Relaxed crystal structures

Nd2AlMoO6 (P21/c), relaxed in r2SCAN:
{"group": "P2_1/c", "cell": {"a": 5.461, "b": 5.593, "c": 9.486, "beta": 124.9}, "sites": [["Nd", "4e", 0.2384, 0.0488, 0.7499], ["Al", "2a", 0, 0, 0], ["Mo", "2d", 0.5, 0, 0.5], ["O", "4e", 0.1455, 0.2201, 0.4514], ["O", "4e", 0.2359, 0.696, 0.4557], ["O", "4e", 0.3235, 0.0248, 0.2367]]}

Nd2CuAlO6 (P21/c), relaxed in r2SCAN:
{"group": "P2_1/c", "cell": {"a": 5.395, "b": 5.396, "c": 9.328, "beta": 125.33}, "sites": [["Nd", "4e", 0.2424, 0.034, 0.7502], ["Al", "2a", 0, 0, 0], ["Cu", "2d", 0.5, 0, 0.5], ["O", "4e", 0.1751, 0.2251, 0.4608], ["O", "4e", 0.2353, 0.7148, 0.4615], ["O", "4e", 0.3161, 0.0112, 0.2442]]}

Nd2NiPtO6 (P21/c), relaxed in r2SCAN:
{"group": "P2_1/c", "cell": {"a": 5.425, "b": 5.741, "c": 9.498, "beta": 124.95}, "sites": [["Nd", "4e", 0.2321, 0.0676, 0.7505], ["Pt", "2a", 0, 0, 0], ["Ni", "2d", 0.5, 0, 0.5], ["O", "4e", 0.1421, 0.2026, 0.4495], ["O", "4e", 0.2533, 0.6988, 0.4501], ["O", "4e", 0.3484, 0.0277, 0.2502]]}

Nd2TiVO6 (P21/c), relaxed in r2SCAN:
{"group": "P2_1/c", "cell": {"a": 5.457, "b": 5.652, "c": 9.508, "beta": 124.89}, "sites": [["Nd", "4e", 0.2373, 0.0549, 0.7495], ["V", "2a", 0, 0, 0], ["Ti", "2d", 0.5, 0, 0.5], ["O", "4e", 0.1644, 0.1981, 0.4554], ["O", "4e", 0.2564, 0.7121, 0.4525], ["O", "4e", 0.3434, 0.0256, 0.2559]]}

Nd2TiVO6 (P21/c), relaxed in HSE06:
{"group": "P2_1/c", "cell": {"a": 5.45, "b": 5.675, "c": 9.489, "beta": 124.79}, "sites": [["Nd", "4e", 0.2353, 0.0575, 0.749], ["V", "2a", 0, 0, 0], ["Ti", "2d", 0.5, 0, 0.5], ["O", "4e", 0.165, 0.1935, 0.4539], ["O", "4e", 0.2574, 0.7145, 0.4488], ["O", "4e", 0.3523, 0.0302, 0.2593]]}

Nd2FeIrO6 (P21/c), relaxed in r2SCAN:
{"group": "P2_1/c", "cell": {"a": 5.423, "b": 5.748, "c": 9.435, "beta": 124.34}, "sites": [["Nd", "4e", 0.2319, 0.0659, 0.7502], ["Ir", "2a", 0, 0, 0], ["Fe", "2d", 0.5, 0, 0.5], ["O", "4e", 0.1485, 0.1973, 0.4517], ["O", "4e", 0.256, 0.7064, 0.4499], ["O", "4e", 0.3502, 0.0276, 0.2532]]}

Nd2ZrVO6 (P21/c), relaxed in r2SCAN:
{"group": "P2_1/c", "cell": {"a": 5.576, "b": 5.849, "c": 9.683, "beta": 124.25}, "sites": [["Nd", "4e", 0.2312, 0.0603, 0.7485], ["V", "2a", 0, 0, 0], ["Zr", "2d", 0.5, 0, 0.5], ["O", "4e", 0.1437, 0.1957, 0.4462], ["O", "4e", 0.247, 0.7042, 0.441], ["O", "4e", 0.3621, 0.0423, 0.2511]]}

Nd2TiVO6 (C2/m), relaxed in r2SCAN:
{"group": "C2/m", "cell": {"a": 9.575, "b": 5.491, "c": 5.572, "beta": 125.24}, "sites": [["Nd", "4i", 0.2495, 0, 0.7639], ["Ti", "2a", 0, 0, 0], ["V", "2d", 0, 0.5, 0.5], ["O", "4i", 0.2429, 0, 0.3365], ["O", "8j", 0.0528, 0.2468, 0.8091]]}

Nd2TiVO6 (I4/m), relaxed in r2SCAN:
{"group": "I4/m", "cell": {"a": 5.487, "c": 7.873}, "sites": [["Nd", "4d", 0, 0.5, 0.25], ["V", "2a", 0, 0, 0], ["Ti", "2b", 0, 0, 0.5], ["O", "4e", 0, 0, 0.2535], ["O", "8h", 0.3181, 0.1923, 0]]}

Nd2TiVO6 (C2/c), relaxed in r2SCAN:
{"group": "C2/c", "cell": {"a": 7.796, "b": 7.804, "c": 7.838, "beta": 90.06}, "sites": [["Nd", "4e", 0, 0.017, 0.25], ["Nd", "4e", 0, 0.52, 0.25], ["Ti", "4c", 0.25, 0.25, 0], ["V", "4d", 0.25, 0.25, 0.5], ["O", "8f", 0.006, 0.2958, 0.049], ["O", "8f", 0.2002, 0.0051, 0.0011], ["O", "8f", 0.2006, 0.2527, 0.7544]]}

Nd2TiVO6 (P4/mnc), relaxed in r2SCAN:
{"group": "P4/mnc", "cell": {"a": 5.466, "c": 7.928}, "sites": [["Nd", "4d", 0, 0.5, 0.25], ["Ti", "2a", 0, 0, 0], ["V", "2b", 0, 0, 0.5], ["O", "4e", 0, 0, 0.2471], ["O", "8h", 0.1852, 0.305, 0]]}

Nd2TiVO6 (P2/c), relaxed in r2SCAN:
{"group": "P2/n", "cell": {"a": 7.813, "b": 7.825, "c": 15.738, "beta": 90}, "sites": [["Nd", "4g", 0.2472, 0.9813, 0.0166], ["Nd", "4g", 0.2494, 0.4718, 0.0094], ["Nd", "2e", 0.25, 0.9382, 0.25], ["Nd", "2e", 0.25, 0.4741, 0.25], ["Nd", "2f", 0.75, 0.0265, 0.25], ["Nd", "2f", 0.75, 0.524, 0.25], ["V", "4g", -0.0045, 0.7436, 0.1252], ["V", "4g", 0.5032, 0.244, 0.1246], ["Ti", "4g", -0.0083, 0.2444, 0.1243], ["Ti", "4g", 0.5096, 0.7444, 0.1234], ["O", "4g", 0.0409, 0.0006, 0.1458], ["O", "4g", 0.9556, 0.4877, 0.1028], ["O", "4g", 0.0449, 0.6942, 0.2533], ["O", "4g", 0.9588, 0.7942, 0.9981], ["O", "4g", 0.2557, 0.715, 0.1015], ["O", "4g", 0.7443, 0.7738, 0.1555], ["O", "4g", 0.5428, 0.5009, 0.1028], ["O", "4g", 0.4603, 0.988, 0.1442], ["O", "4g", 0.5473, 0.2854, 0.2531], ["O", "4g", 0.452, 0.2084, 0.9963], ["O", "4g", 0.7545, 0.185, 0.1088], ["O", "4g", 0.244, 0.2911, 0.136]]}

LiNd2OsO6 (P21/c), relaxed in HSE06:
{"group": "P2_1/c", "cell": {"a": 5.436, "b": 5.773, "c": 9.404, "beta": 124.75}, "sites": [["Nd", "4e", 0.2325, 0.0689, 0.7489], ["Li", "2a", 0, 0, 0], ["Os", "2d", 0.5, 0, 0.5], ["O", "4e", 0.1599, 0.185, 0.4526], ["O", "4e", 0.267, 0.7143, 0.4473], ["O", "4e", 0.3542, 0.0311, 0.2574]]}
